Relaxed point defects in InSb3S6 (Cmc21)

Each is one defect in a periodic cell, named by the atoms that it adds and removes. Nearby atoms may have rearranged, and its site needn't be the most stable one. Unless it was free, the lattice is the bulk crystal's, which may come from another functional.

Sn in place of one Sb atom (In6S36Sb17Sn, charge -1), relaxed in r2SCAN+rVV10:
60
Lattice="-5.6141 6.955 -6.6838 -5.6141 -6.955 -6.6838 -11.2281 0 6.6838" pbc="T T T"
S -11.221 0.737 -12.226
Sb -9.175 1.703 -10.702
S -11.222 -0.774 -8.945
S -15.033 -0.521 -8.811
S -9.246 -3.821 -8.721
S -7.367 -0.568 -8.717
S -7.621 3.223 -8.742
Sb -13.287 -1.622 -7.482
Sb -7.68 5.491 -7.515
Sb -9.152 -1.669 -7.433
Sb -16.871 1.573 -6.805
In -11.207 2.949 -6.736
S -11.242 -3.151 -5.767
S -5.638 3.849 -5.733
S -11.237 0.703 -5.573
S -7.439 0.556 -5.467
S -14.856 -3.188 -5.372
S -7.589 -3.171 -5.44
S -15.057 0.482 -5.432
S -13.168 3.758 -5.416
S -9.295 3.793 -5.376
S -18.589 0.547 -5.327
Sb -7.683 -5.273 -4.056
Sb -13.288 1.619 -4.134
Sb -9.166 1.649 -4.075
Sn -5.623 -1.477 -3.725
Sb -16.848 -1.604 -3.52
Sb -11.216 5.342 -3.549
In -11.215 -3.074 -3.346
In -16.844 3.924 -3.322
In -5.609 3.898 -3.323
S -16.865 -3.876 -2.422
S -5.635 -3.844 -2.45
S -11.238 3.095 -2.399
S -11.259 -0.775 -2.297
S -3.678 -0.379 -2.225
S -13.215 -3.81 -2.069
S -9.223 -3.782 -2.079
S -15.061 -0.543 -2.09
S -7.486 -0.419 -2.133
S -7.609 3.156 -2.06
S -14.867 3.158 -2.025
S -12.963 6.392 -2.02
Sb -13.281 -1.647 -0.793
Sb -9.134 -1.548 -0.836
Sb -14.744 5.315 -0.738
Sb -5.619 1.527 -0.163
Sb -16.894 1.641 -0.199
In -16.831 -3.989 -0.003
In -11.228 3.019 0.02
S -11.222 -3.125 0.951
S -11.223 0.731 1.072
S -15.057 0.551 1.158
S -14.862 -3.176 1.268
S -3.861 0.52 1.293
S -13.202 3.814 1.28
S -7.352 0.501 1.35
Sb -13.341 1.611 2.559
Sb -9.18 1.609 2.588
S -11.186 -0.735 4.407

Sn in place of one Sb atom (In6S36Sb17Sn, charge +1), loosely relaxed in r2SCAN+rVV10:
60
Lattice="-5.6141 6.955 -6.6838 -5.6141 -6.955 -6.6838 -11.2281 0 6.6838" pbc="T T T"
S -11.284 0.578 -12.485
S -14.75 -0.582 -9.134
S -11.193 -0.763 -8.937
S -7.582 -0.465 -8.895
S -9.323 -3.884 -8.739
Sb -9.209 -1.694 -7.493
Sb -13.292 -1.557 -7.384
Sb -16.73 1.598 -6.896
Sb -8.23 5.437 -6.932
In -11.193 2.798 -6.494
S -11.292 -3.242 -5.774
S -5.771 3.962 -5.828
S -7.542 0.566 -5.708
S -7.531 -3.251 -5.584
S -14.984 -2.971 -5.566
S -14.943 0.414 -5.592
S -11.27 0.528 -5.492
S -18.465 0.7 -5.298
S -13.191 3.663 -5.316
S -9.232 3.808 -5.312
Sb -7.51 -5.496 -4.391
Sn -6.019 -1.186 -4.33
Sb -13.229 1.49 -4.101
Sb -20.011 1.913 -3.856
Sb -8.962 1.273 -3.823
Sb -16.924 -1.463 -3.538
In -5.571 3.956 -3.418
In -16.554 4.118 -3.371
Sb -11.121 5.2 -3.447
In -11.283 -3.095 -3.33
S -16.897 -3.772 -2.474
S -11.071 2.915 -2.461
S -7.696 -0.39 -2.393
S -11.233 -0.796 -2.259
S -18.649 3.339 -2.334
S -9.222 -3.769 -2.095
S -5.319 -3.364 -2.113
S -13.282 -3.782 -2.027
S -7.545 3.12 -2.031
S -15.194 -0.525 -1.902
S -14.778 3.168 -1.804
S -4.837 -1.451 -1.476
S -12.309 5.848 -1.242
Sb -9.331 -1.662 -0.784
Sb -13.366 -1.684 -0.66
Sb -14.769 5.433 -0.672
Sb -6.056 1.591 -0.38
Sb -16.647 1.723 -0.283
In -16.695 -4.109 -0.071
In -11.499 3.489 -0.1
S -11.153 -3.075 0.884
S -3.727 0.444 0.956
S -11.348 1.008 0.965
S -14.85 -3.08 1.203
S -7.559 0.46 1.189
S -15.216 0.755 1.502
S -13.336 3.88 1.556
Sb -9.344 1.779 2.371
Sb -13.191 1.723 2.725
S -10.389 -0.563 4.057

Sn in place of one Sb atom (In6S36Sb17Sn, atomic moments summing to 0.7 μB), relaxed in r2SCAN+rVV10:
60
Lattice="-5.6141 6.955 -6.6838 -5.6141 -6.955 -6.6838 -11.2281 0 6.6838" pbc="T T T"
Sb -9.184 1.694 -10.71
S -11.22 -0.776 -8.963
S -14.988 -0.508 -8.882
S -7.61 3.184 -8.762
S -9.244 -3.808 -8.72
S -7.389 -0.522 -8.73
Sb -13.29 -1.621 -7.496
Sb -9.168 -1.633 -7.458
Sb -7.669 5.413 -7.544
Sb -16.882 1.578 -6.842
In -11.192 2.972 -6.681
S -11.24 -3.138 -5.758
S -5.635 3.855 -5.763
S -5.614 -6.186 -5.585
S -11.235 0.699 -5.59
S -15.054 0.471 -5.492
S -14.879 -3.167 -5.377
S -7.348 0.516 -5.351
S -13.191 3.772 -5.433
S -9.241 3.766 -5.368
S -7.532 -3.092 -5.337
S -18.606 0.585 -5.337
Sb -13.307 1.6 -4.169
Sb -7.674 -5.309 -4.099
Sb -9.16 1.634 -4.069
Sn -5.611 -1.626 -3.566
Sb -16.857 -1.577 -3.52
Sb -11.215 5.344 -3.531
In -11.239 -3.088 -3.337
In -16.828 3.918 -3.337
In -5.609 3.89 -3.346
S -5.63 -3.909 -2.407
S -16.882 -3.841 -2.417
S -11.226 3.09 -2.422
S -11.244 -0.788 -2.299
S -3.722 -0.449 -2.272
S -13.244 -3.802 -2.05
S -9.245 -3.826 -2.061
S -15.067 -0.504 -2.105
S -7.358 -0.547 -2.056
S -7.606 3.146 -2.077
S -14.854 3.158 -2.037
S -12.906 6.376 -1.965
Sb -9.135 -1.653 -0.805
Sb -13.274 -1.611 -0.817
Sb -14.741 5.292 -0.731
Sb -16.89 1.604 -0.181
Sb -5.633 1.57 -0.178
In -16.838 -3.933 -0.002
In -11.237 3.022 0.002
S -11.227 -3.113 0.927
S -11.243 0.736 1.06
S -3.802 0.54 1.188
S -15.141 0.514 1.265
S -7.376 0.516 1.32
S -13.222 3.805 1.261
S -14.923 -3.1 1.362
Sb -13.342 1.616 2.551
Sb -9.189 1.624 2.564
S -11.207 -0.749 4.405

Sn in place of one Sb atom (In6S36Sb17Sn, charge +2, atomic moments summing to 0.7 μB), loosely relaxed in r2SCAN+rVV10:
60
Lattice="-5.6141 6.955 -6.6838 -5.6141 -6.955 -6.6838 -11.2281 0 6.6838" pbc="T T T"
S -11.276 0.615 -12.226
Sb -9.203 1.545 -10.652
S -11.252 -0.748 -8.961
S -9.274 -3.765 -8.793
S -15.124 -0.461 -8.773
S -7.447 -0.449 -8.773
S -7.555 3.133 -8.811
Sb -9.221 -1.619 -7.508
Sb -13.324 -1.648 -7.416
Sb -7.567 5.151 -7.29
Sb -16.786 1.377 -7.073
In -11.267 3.374 -6.861
S -11.276 0.959 -5.758
S -5.614 3.786 -5.796
S -11.232 -2.975 -5.71
S -15.034 0.489 -5.554
S -7.48 -3.182 -5.469
S -14.938 -3.076 -5.453
S -9.241 3.826 -5.425
S -13.284 3.87 -5.413
S -18.458 0.609 -5.335
S -7.33 0.46 -5.188
Sb -13.287 1.666 -4.225
Sb -9.296 1.662 -4.193
Sb -7.659 -5.358 -4.138
Sn -5.37 -1.839 -4.062
Sb -17.001 -1.425 -3.689
Sb -11.262 5.465 -3.553
In -16.797 3.984 -3.364
In -11.243 -2.927 -3.305
In -5.687 3.923 -3.346
S -5.557 -4.017 -2.606
S -16.897 -3.793 -2.532
S -11.292 3.161 -2.506
S -15.16 -0.358 -2.265
S -13.28 -3.746 -2.135
S -4.025 -0.784 -2.091
S -11.347 -0.698 -2.134
S -14.87 3.182 -2.05
S -7.672 3.176 -2.068
S -9.252 -3.658 -1.997
S -13.001 6.477 -2.033
S -5.762 -1.025 -1.001
Sb -13.5 -1.504 -0.912
Sb -14.787 5.309 -0.755
Sb -9.551 -1.794 -0.381
In -16.878 -4.192 -0.156
Sb -16.904 1.437 -0.156
Sb -5.649 1.663 -0.092
In -11.23 2.981 -0.084
S -11.337 -3.084 0.852
S -3.74 0.53 1.105
S -11.272 0.758 1.085
S -14.907 -3.324 1.212
S -15.079 0.422 1.247
S -13.22 3.773 1.233
S -7.384 0.609 1.33
Sb -13.216 1.666 2.568
Sb -9.134 1.785 2.626
S -11.267 -0.742 4.491

Sn in place of one Sb atom (In6S36Sb17Sn, charge +3), relaxed in r2SCAN+rVV10:
60
Lattice="-5.6141 6.955 -6.6838 -5.6141 -6.955 -6.6838 -11.2281 0 6.6838" pbc="T T T"
S -11.381 0.392 -12.305
Sb -8.805 1.63 -10.332
S -11.274 -0.682 -8.875
S -14.89 -0.276 -8.945
S -9.321 -3.714 -8.751
Sb -9.204 -1.562 -7.463
Sb -13.2 -1.598 -7.4
Sb -16.891 1.124 -7.226
Sb -7.053 5.526 -7.018
In -11.368 3.537 -6.833
S -11.169 -2.762 -5.767
S -5.61 3.818 -5.834
S -11.248 1.077 -5.689
S -7.008 -0.276 -5.58
S -18.709 0.55 -5.535
S -7.579 -3.376 -5.442
S -14.942 -3.191 -5.358
S -15.293 0.442 -5.436
S -9.242 3.899 -5.448
S -13.378 3.874 -5.322
S -12.236 -5.685 -4.357
Sn -5.68 -1.938 -4.202
Sb -16.908 -1.107 -4.104
Sb -9.427 1.838 -4.105
Sb -7.601 -5.459 -3.987
Sb -13.193 1.823 -4.002
Sb -10.855 5.987 -4.048
Sb -15.1 -5.018 -3.655
In -16.647 4.072 -3.471
In -5.664 4.019 -3.393
In -11.492 -3.264 -3.339
S -5.643 -3.97 -2.582
S -11.167 2.966 -2.618
S -17.036 -3.796 -2.528
S -4.979 -0.451 -2.352
S -18.781 3.387 -2.44
S -18.78 -0.266 -2.317
S -11.483 -0.906 -2.214
S -9.348 -3.72 -2.146
S -15.357 -0.488 -2.078
S -14.777 3.167 -2.08
S -7.645 3.272 -2.064
S -13.526 -3.747 -1.906
S -12.294 5.846 -1.587
S -6.316 -0.977 -0.869
Sb -9.703 -1.83 -0.587
Sb -13.536 -1.548 -0.614
Sb -14.509 5.225 -0.618
Sb -16.758 1.015 -0.431
In -16.945 -4.366 -0.164
In -11.132 2.794 -0.136
Sb -5.666 1.787 0.038
S -11.407 -3.098 0.786
S -3.665 0.481 0.939
S -15.171 -3.163 1.14
S -13.128 3.644 1.133
S -11.275 0.659 1.182
S -15.037 0.363 1.285
Sb -13.264 1.562 2.535
S -11 -0.706 4.52

P in place of one S atom (In6PS35Sb18, charge -1), loosely relaxed in r2SCAN+rVV10:
60
Lattice="-5.6141 6.955 -6.6838 -5.6141 -6.955 -6.6838 -11.2281 0 6.6838" pbc="T T T"
S -11.337 0.681 -12.14
Sb -9.569 1.653 -10.418
S -11.219 -0.715 -8.869
S -15.033 -0.525 -8.931
S -9.228 -3.753 -8.674
S -7.806 3.125 -8.541
S -7.088 -0.748 -8.195
Sb -13.345 -1.614 -7.48
Sb -7.641 5.387 -7.51
Sb -9.2 -1.731 -7.225
Sb -5.725 1.583 -6.778
In -11.046 2.963 -6.768
In -5.614 -4.049 -6.632
Sb -16.791 1.631 -6.63
S -14.545 0.681 -6.095
S -11.317 -3.141 -5.805
S -5.622 3.856 -5.708
S -13.062 3.894 -5.563
S -11.168 0.767 -5.541
S -7.613 -3.201 -5.398
S -14.951 -3.078 -5.434
S -9.283 3.857 -5.251
S -7.35 0.627 -5.148
S -17.708 1.044 -4.415
Sb -13.261 1.598 -4.218
Sb -7.824 -5.313 -3.975
Sb -9.179 1.751 -3.916
Sb -5.486 -1.634 -3.617
Sb -11.282 5.457 -3.598
In -11.192 -2.906 -3.389
Sb -16.98 -1.57 -3.432
In -17.081 3.399 -3.433
In -5.569 3.992 -3.301
S -14.932 -0.376 -2.587
P -5.78 -3.944 -2.529
S -11.339 3.19 -2.458
S -16.789 -3.921 -2.354
S -11.41 -0.639 -2.358
S -13.205 -3.804 -2.249
S -3.747 -0.49 -2.226
S -9.285 -3.775 -2.095
S -14.963 3.077 -2.128
S -7.588 3.157 -2.105
S -7.194 -0.681 -1.997
S -13.083 6.462 -2.032
Sb -13.364 -1.548 -1.078
Sb -14.951 5.266 -0.982
Sb -8.913 -1.717 -0.601
Sb -5.653 1.517 -0.249
In -11.296 3.079 -0.035
S -11.146 -2.979 0.856
S -14.99 0.416 0.992
S -11.322 0.782 1.007
S -7.542 0.549 1.139
S -13.319 3.804 1.186
S -4.002 0.499 1.254
S -14.827 -3.39 1.371
Sb -13.325 1.597 2.398
Sb -9.164 1.742 2.586
S -11.371 -0.991 4.209

P in place of one S atom (In6PS35Sb18, charge +1), loosely relaxed in r2SCAN+rVV10:
60
Lattice="-5.6141 6.955 -6.6838 -5.6141 -6.955 -6.6838 -11.2281 0 6.6838" pbc="T T T"
Sb -9.35 1.555 -11.016
Sb -13.446 0.599 -10.502
S -8.982 -3.489 -9.25
S -11.344 -0.482 -9.051
S -14.876 -0.572 -8.894
S -7.89 2.938 -8.496
Sb -13.048 -1.446 -7.36
Sb -8.375 -1.463 -7.175
Sb -7.74 4.993 -7.202
In -11.295 3.253 -6.803
Sb -16.812 1.595 -6.658
S -7.711 -3.459 -5.863
S -11.023 -2.659 -5.763
S -5.786 3.897 -5.827
S -14.819 -3.086 -5.552
S -7.642 0.496 -5.609
S -14.828 0.682 -5.566
S -11.104 1.029 -5.568
S -13.206 4.009 -5.256
S -9.285 4.054 -5.267
S -18.132 1.004 -4.527
S -10.259 -5.529 -4.249
Sb -9.315 1.91 -3.988
Sb -11.673 5.748 -3.988
Sb -13.236 1.811 -3.921
Sb -16.41 -1.701 -3.663
Sb -6.215 -1.876 -3.469
In -17.26 3.429 -3.427
In -5.547 4.199 -3.391
In -10.917 -3.128 -3.333
S -16.553 -4.019 -2.695
S -14.388 -0.66 -2.734
S -8.134 -0.562 -2.702
S -11.175 3.327 -2.54
P -7.179 -4.168 -2.343
S -15.076 2.916 -2.262
S -13.269 6.534 -2.324
S -12.965 -3.857 -2.073
S -11.195 -0.833 -2.094
S -7.246 3.242 -1.828
S -9.067 -3.693 -1.607
S -4.965 -1.594 -1.334
S -17.213 -1.184 -1.17
Sb -15.064 5.194 -1.1
Sb -13.193 -1.743 -0.801
Sb -9.19 -1.206 -0.523
In -16.699 -3.836 -0.208
In -11.132 2.874 -0.156
Sb -16.874 1.372 -0.141
Sb -5.257 1.986 0.013
S -16.114 -6.267 0.367
S -7.263 0.616 0.735
S -11.148 -3.031 0.873
S -10.821 0.658 0.939
S -13.172 3.697 0.936
S -14.962 -3.117 1.462
S -15.355 0.542 1.635
Sb -8.993 1.687 2.454
Sb -13.467 1.86 2.55
S -11.462 -1.128 4.235

P in place of one S atom (In6PS35Sb18, charge +3), loosely relaxed in r2SCAN+rVV10:
60
Lattice="-5.6141 6.955 -6.6838 -5.6141 -6.955 -6.6838 -11.2281 0 6.6838" pbc="T T T"
S -11.168 0.645 -12.196
Sb -9.22 1.584 -10.676
S -11.203 -0.651 -8.915
S -9.279 -3.687 -8.807
S -15.029 -0.371 -8.779
S -7.536 3.095 -8.607
Sb -9.216 -1.577 -7.417
Sb -13.259 -1.529 -7.447
Sb -6.045 1.115 -7.197
Sb -7.257 5.06 -7.021
Sb -16.916 1.754 -6.868
In -11.244 3.265 -6.84
S -5.545 3.741 -5.805
S -11.223 -2.993 -5.691
S -11.293 0.944 -5.663
S -7.588 -3.345 -5.577
S -18.723 0.61 -5.564
S -7.549 0.392 -5.373
S -9.256 3.808 -5.376
S -14.911 -3.008 -5.326
S -15.209 0.576 -5.347
S -13.204 3.814 -5.302
Sb -7.819 -5.467 -4.09
P -4.141 -1.412 -4.079
Sb -9.392 1.668 -4.132
Sb -16.668 -1.344 -3.881
Sb -13.376 1.551 -3.917
Sb -6.68 -1.845 -3.475
Sb -11.141 5.479 -3.548
In -5.67 4.046 -3.369
In -11.076 -2.751 -3.254
In -16.793 3.885 -3.309
S -5.705 -4.05 -2.614
S -16.857 -3.75 -2.491
S -11.422 -0.444 -2.378
S -11.283 3.178 -2.414
S -13.034 6.554 -2.264
S -18.639 -0.442 -2.142
S -15.134 -0.447 -2.126
S -7.637 3.292 -2.057
S -13.115 -3.604 -2.017
S -9.105 -3.588 -2.028
S -14.849 3.045 -2.036
S -6.251 -1.185 -0.96
Sb -13.165 -1.386 -0.857
Sb -14.579 5.279 -0.852
Sb -8.675 -1.61 -0.299
In -16.813 -4.13 -0.086
Sb -5.664 1.714 -0.143
In -11.18 2.938 0.02
S -11.211 -2.96 0.96
S -3.892 0.444 1.115
S -7.543 0.698 1.167
S -14.884 -3.116 1.278
S -11.114 0.766 1.315
S -13.194 3.648 1.319
S -15.202 0.294 1.464
Sb -13.02 1.718 2.837
Sb -9.109 1.807 2.753
S -11.115 -0.854 4.613

P in place of one S atom (In6PS35Sb18, atomic moments summing to 0.7 μB), loosely relaxed in r2SCAN+rVV10:
60
Lattice="-5.6141 6.955 -6.6838 -5.6141 -6.955 -6.6838 -11.2281 0 6.6838" pbc="T T T"
Sb -9.711 1.653 -10.577
S -14.933 -0.484 -9.076
S -11.277 -0.594 -8.878
S -9.114 -3.65 -8.714
S -7.867 3.108 -8.532
Sb -13.274 -1.514 -7.53
Sb -7.66 5.298 -7.422
Sb -9.014 -1.754 -7.097
In -11.054 2.961 -6.77
In -5.72 -3.732 -6.689
Sb -16.792 1.54 -6.523
S -14.425 0.824 -6.158
S -11.266 -3.003 -5.911
S -5.6 3.849 -5.73
S -5.877 -6.101 -5.545
S -11.117 0.791 -5.479
S -12.995 3.953 -5.465
S -14.962 -3.099 -5.37
S -7.519 0.631 -5.431
S -7.745 -3.139 -5.287
S -9.3 3.922 -5.267
S -10.084 -6.183 -4.999
S -17.636 0.993 -4.273
Sb -13.194 1.703 -4.195
Sb -9.111 1.776 -3.928
Sb -7.934 -5.302 -3.832
Sb -11.293 5.41 -3.677
Sb -5.574 -1.57 -3.591
In -11.169 -3.043 -3.482
In -17.129 3.384 -3.418
Sb -16.789 -1.763 -3.335
In -5.469 4.139 -3.314
S -14.689 -0.527 -2.708
P -5.862 -3.952 -2.552
S -16.711 -4.152 -2.418
S -11.264 3.196 -2.427
S -13.138 -3.882 -2.256
S -11.213 -0.771 -2.29
S -7.485 -0.549 -2.301
S -13.148 6.445 -2.258
S -9.326 -3.824 -2.057
S -14.97 3.066 -2.139
S -7.484 3.234 -2.14
S -4.028 -0.62 -1.854
Sb -14.98 5.267 -1.052
Sb -13.261 -1.653 -1.038
S -17.67 -1.253 -1.008
Sb -9.081 -1.596 -0.749
Sb -5.715 1.599 -0.334
Sb -16.891 1.543 -0.13
In -11.274 3.043 -0.004
S -11.156 -3.041 0.844
S -7.709 0.616 0.785
S -11.318 0.733 1.026
S -15.023 0.357 1.064
S -13.296 3.756 1.21
S -14.891 -3.311 1.348
Sb -13.315 1.57 2.414
Sb -9.151 1.676 2.579
S -11.415 -1.033 4.214

P in place of one S atom (In6PS35Sb18, charge +2, atomic moments summing to 0.6 μB), loosely relaxed in r2SCAN+rVV10:
60
Lattice="-5.6141 6.955 -6.6838 -5.6141 -6.955 -6.6838 -11.2281 0 6.6838" pbc="T T T"
S -11.271 0.59 -12.22
Sb -9.105 1.518 -10.586
S -11.265 -0.794 -8.956
S -15.053 -0.384 -8.908
S -7.484 -0.534 -8.8
S -7.559 3.139 -8.79
S -9.296 -3.855 -8.717
Sb -13.317 -1.58 -7.509
Sb -9.196 -1.698 -7.428
Sb -7.544 5.237 -7.285
Sb -16.758 1.45 -7.08
In -11.284 3.408 -6.86
S -11.294 0.983 -5.797
S -11.238 -2.94 -5.654
S -5.606 3.724 -5.746
S -7.56 -3.249 -5.569
S -15.002 0.508 -5.616
S -14.906 -3.125 -5.39
S -13.3 3.918 -5.44
S -9.279 3.897 -5.43
S -7.443 0.494 -5.318
S -18.383 0.712 -5.219
Sb -13.269 1.699 -4.27
Sb -7.701 -5.404 -4.243
Sb -9.3 1.709 -4.224
Sb -5.338 -1.873 -3.942
Sb -16.98 -1.505 -3.675
Sb -11.307 5.46 -3.499
In -11.299 -2.932 -3.252
In -5.667 3.857 -3.308
In -16.793 3.998 -3.346
S -5.595 -4.017 -2.59
S -16.91 -3.816 -2.511
S -11.278 3.157 -2.461
S -15.139 -0.36 -2.338
P -3.873 -0.771 -2.169
S -13.332 -3.766 -2.1
S -11.404 -0.681 -2.107
S -7.706 3.185 -2.082
S -9.275 -3.619 -1.958
S -14.859 3.184 -2.037
S -12.906 6.415 -1.801
S -5.703 -0.885 -1.209
Sb -13.563 -1.476 -0.866
Sb -14.816 5.266 -0.675
Sb -9.612 -1.727 -0.389
Sb -16.96 1.466 -0.201
In -16.861 -4.197 -0.122
Sb -5.694 1.724 -0.036
In -11.203 2.963 -0.043
S -11.33 -3.045 0.862
S -3.731 0.464 0.961
S -11.304 0.722 1.094
S -15.075 0.395 1.161
S -13.224 3.747 1.229
S -14.921 -3.308 1.297
S -7.281 0.664 1.542
Sb -13.282 1.587 2.503
Sb -9.168 1.791 2.737
S -11.255 -0.718 4.487

One interstitial H atom (HIn6S36Sb18, charge +1), loosely relaxed in r2SCAN+rVV10:
61
Lattice="-5.615 6.9569 -6.6848 -5.615 -6.9569 -6.6848 -11.2299 0 6.6848" pbc="T T T"
Sb -9.179 1.69 -10.774
S -11.243 -0.714 -9.021
S -14.981 -0.42 -8.951
S -9.242 -3.76 -8.742
S -7.37 -0.484 -8.743
S -7.536 3.13 -8.707
Sb -13.28 -1.529 -7.556
Sb -9.176 -1.571 -7.51
Sb -7.503 5.279 -7.373
Sb -16.897 1.593 -6.869
In -5.623 -3.88 -6.677
In -11.261 3.032 -6.715
S -5.556 3.8 -5.765
S -11.214 -3.054 -5.73
S -5.658 -6.171 -5.602
S -11.231 0.743 -5.64
S -15.098 0.521 -5.454
S -18.684 0.549 -5.41
S -13.219 3.798 -5.38
S -9.255 3.773 -5.436
S -14.834 -3.13 -5.325
S -7.618 -3.099 -5.348
S -7.332 0.533 -5.335
Sb -7.727 -5.405 -4.178
Sb -13.303 1.604 -4.148
Sb -9.192 1.648 -4.113
Sb -6.025 -1.626 -3.6
Sb -16.835 -1.552 -3.543
Sb -11.228 5.362 -3.544
In -11.271 -3.025 -3.306
H -3.167 -1.422 -3.315
In -16.764 3.883 -3.304
In -5.617 3.913 -3.346
S -5.728 -3.86 -2.445
S -16.88 -3.801 -2.402
S -11.208 3.112 -2.424
S -3.636 -0.68 -2.295
S -11.255 -0.745 -2.225
S -15.053 -0.479 -2.126
S -7.634 3.214 -2.084
S -13.254 -3.787 -2.021
S -9.305 -3.789 -1.978
S -14.8 3.113 -2.001
S -12.88 6.373 -1.957
S -7.455 -0.536 -1.946
Sb -9.293 -1.669 -0.666
Sb -13.341 -1.591 -0.748
Sb -14.702 5.283 -0.719
Sb -16.809 1.526 -0.204
Sb -5.7 1.675 -0.123
In -11.142 3.033 -0.005
S -3.684 0.522 0.889
S -11.311 -3.121 0.966
S -11.191 0.762 1.089
S -14.994 0.508 1.21
S -13.147 3.834 1.247
S -14.901 -3.106 1.319
S -7.27 0.605 1.48
Sb -13.261 1.674 2.519
Sb -9.168 1.696 2.662
S -11.178 -0.784 4.447

One interstitial H atom (HIn6S36Sb18, charge -1), relaxed in r2SCAN+rVV10:
61
Lattice="-5.615 6.9569 -6.6848 -5.615 -6.9569 -6.6848 -11.2299 0 6.6848" pbc="T T T"
S -14.731 -0.683 -9.044
S -11.181 -0.859 -8.921
S -9.296 -3.938 -8.716
Sb -9.134 -1.676 -7.563
Sb -13.222 -1.679 -7.323
Sb -16.778 1.574 -6.904
In -11.298 3.08 -6.701
S -7.358 0.207 -5.864
S -11.446 0.755 -5.817
S -5.718 -6.281 -5.663
S -11.226 -3.179 -5.717
S -5.829 3.891 -5.741
S -15.01 -3.02 -5.578
S -18.647 0.721 -5.511
S -9.337 3.937 -5.518
S -7.541 -3.21 -5.354
S -15.135 0.515 -5.375
S -13.277 3.788 -5.355
H -9.43 -1.143 -4.462
Sb -13.21 1.596 -4.183
Sb -7.485 -5.385 -4.126
Sb -9.028 0.512 -4.078
Sb -19.995 1.873 -3.83
Sb -5.662 -1.569 -3.612
Sb -16.872 -1.547 -3.554
Sb -11.047 5.182 -3.486
In -16.552 4.102 -3.375
In -11.318 -3.019 -3.291
In -5.621 3.827 -3.345
S -10.952 2.886 -2.567
S -18.949 -0.53 -2.523
S -16.946 -3.771 -2.389
S -5.613 -3.79 -2.435
S -18.614 3.308 -2.307
S -11.286 -0.749 -2.2
S -7.485 -0.459 -2.181
S -3.967 -0.477 -2.108
S -13.321 -3.726 -2.015
S -9.275 -3.696 -2.048
S -15.263 -0.524 -1.899
S -7.553 3.079 -1.907
S -14.748 3.194 -1.878
S -12.28 5.807 -1.257
Sb -9.383 -1.638 -0.677
Sb -14.721 5.408 -0.708
Sb -13.47 -1.653 -0.619
Sb -5.909 1.602 -0.283
Sb -2.651 -1.192 -0.186
Sb -16.764 1.687 -0.198
In -11.47 3.369 -0.209
In -16.798 -4.012 0.031
S -11.242 -3.071 0.871
S -11.307 0.935 0.919
S -3.806 0.576 1.206
S -14.903 -3.027 1.285
S -7.492 0.495 1.3
S -15.193 0.656 1.445
S -13.297 3.802 1.448
Sb -9.36 1.728 2.373
Sb -13.274 1.659 2.659
S -10.415 -0.551 4.055

One S vacancy (In6S35Sb18), relaxed in r2SCAN+rVV10:
59
Lattice="-5.615 6.9569 -6.6848 -5.615 -6.9569 -6.6848 -22.4598 0 -6.6848" pbc="T T T"
Sb -28.169 -1.469 -16.861
S -22.776 -0.55 -15.743
S -26.347 -0.301 -15.586
Sb -24.595 -1.474 -14.301
S -17.575 -1.238 -14.309
Sb -20.075 -1.779 -13.778
Sb -17.005 1.611 -13.493
In -22.399 3.07 -13.369
In -27.975 -3.926 -13.333
S -14.925 0.429 -12.799
S -22.393 -3.013 -12.56
S -11.396 0.711 -12.456
S -22.555 0.781 -12.387
S -24.48 3.923 -12.284
S -14.917 -3.229 -12.083
S -24.016 -6.319 -11.964
S -18.961 -3.202 -12.013
S -26.283 0.326 -11.969
S -20.452 3.813 -12.037
S -26.063 -3.245 -11.894
S -18.423 0.681 -11.672
Sb -13.394 1.558 -11.223
Sb -24.432 1.499 -10.878
Sb -18.981 -5.591 -10.823
Sb -9.088 1.556 -10.61
Sb -20.326 1.84 -10.57
Sb -16.874 -1.57 -10.202
In -22.574 -2.858 -10.131
In -11.235 -3.02 -10.05
In -16.756 4.133 -9.977
S -23.449 -0.604 -9.405
S -14.95 -0.369 -9.176
S -16.902 -3.825 -9.104
S -11.182 2.763 -9.131
S -22.409 3.221 -9.066
S -11.338 -0.735 -9.022
S -13.305 -3.791 -8.884
S -7.57 2.903 -8.91
S -20.614 -3.561 -8.826
S -18.796 3.198 -8.82
S -14.718 3.405 -8.772
S -9.307 -3.808 -8.718
S -7.413 -0.535 -8.634
S -18.427 -0.558 -8.503
Sb -8.366 5.174 -8.051
Sb -13.334 -1.531 -7.704
Sb -9.148 -1.771 -7.312
Sb -20.22 -1.705 -7.256
Sb -16.791 1.603 -6.884
In -11.334 3.133 -6.691
Sb -5.668 1.535 -6.588
S -5.67 3.876 -5.779
S -11.192 -3.071 -5.711
S -14.948 0.361 -5.725
S -11.377 0.783 -5.629
S -7.556 -3.038 -5.549
S -7.302 0.532 -5.015
Sb -9.262 1.7 -4.019
Sb -5.18 -1.834 -3.177
